Relaxed surfaces of W7MoSe16 (P-6m2)

Miller indices refer to the conventional cell with roughly a = 6.6 Å, c = 14.7 Å. A slab's termination, or an adsorbate's site, needn't be the most stable one. Unless it was free, the lattice is the bulk crystal's, which may come from another functional.

A (0001) slab with CO added as an adsorbate (CMoOSe16W7), relaxed in r2SCAN+rVV10 with the first 12 atoms held:
26
Lattice="6.6017 0 0 -3.3009 5.7173 0 0 0 24.6408" pbc="T T F"
Se 1.65 0.953 6.121
Se 4.951 0.953 6.121
Se 0 3.812 6.121
Se 3.301 3.811 6.121
W 0 0 7.785
W 3.301 0 7.785
W -1.65 2.859 7.785
W 1.65 2.859 7.785
Se 1.65 0.953 9.45
Se 4.951 0.953 9.45
Se 0 3.812 9.45
Se 3.301 3.811 9.45
Se 0.006 0.001 12.703
Se 3.306 0.001 12.7
Se -1.645 2.86 12.7
Se 1.655 2.86 12.699
W 1.661 0.958 14.364
W 4.952 0.957 14.363
Mo 0.006 3.812 14.366
W 3.305 3.806 14.364
Se 0.005 0.001 16.025
Se 3.307 0.004 16.025
Se -1.647 2.858 16.026
Se 1.657 2.859 16.03
C -0.478 4.123 19.156
O -1.39 4.676 19.523
